Relaxed structures: GaAs/AlAs on AlP(110)

Each layer is strained to the substrate's lattice, and an alloy is one quasirandom cell.

A superlattice of the two layers (Al8As16Ga8), relaxed in r2SCAN:
32
Lattice="3.8629 0 0 0 5.463 0 0 0 32.7468" pbc="T T T"
Ga 0 0.026 1.019
As 1.931 4.07 1.016
As 0 1.346 3.058
Ga 1.931 2.759 3.061
Ga 0 0.027 5.1
As 1.931 4.077 5.101
As 0 1.345 7.14
Ga 1.931 2.759 7.141
Ga 0 0.027 9.18
As 1.931 4.077 9.181
As 0 1.345 11.22
Ga 1.931 2.759 11.221
Ga 0 0.028 13.26
As 1.931 4.077 13.262
As 0 1.339 15.305
Ga 1.931 2.757 15.301
Al 0 0.025 17.352
As 1.931 4.07 17.352
As 0 1.333 19.404
Al 1.931 2.757 19.402
Al 0 0.026 21.456
As 1.931 4.066 21.455
As 0 1.335 23.508
Al 1.931 2.758 23.507
Al 0 0.026 25.56
As 1.931 4.066 25.559
As 0 1.334 27.612
Al 1.931 2.757 27.611
Al 0 0.025 29.665
As 1.931 4.065 29.663
As 0 1.339 31.715
Al 1.931 2.757 31.716
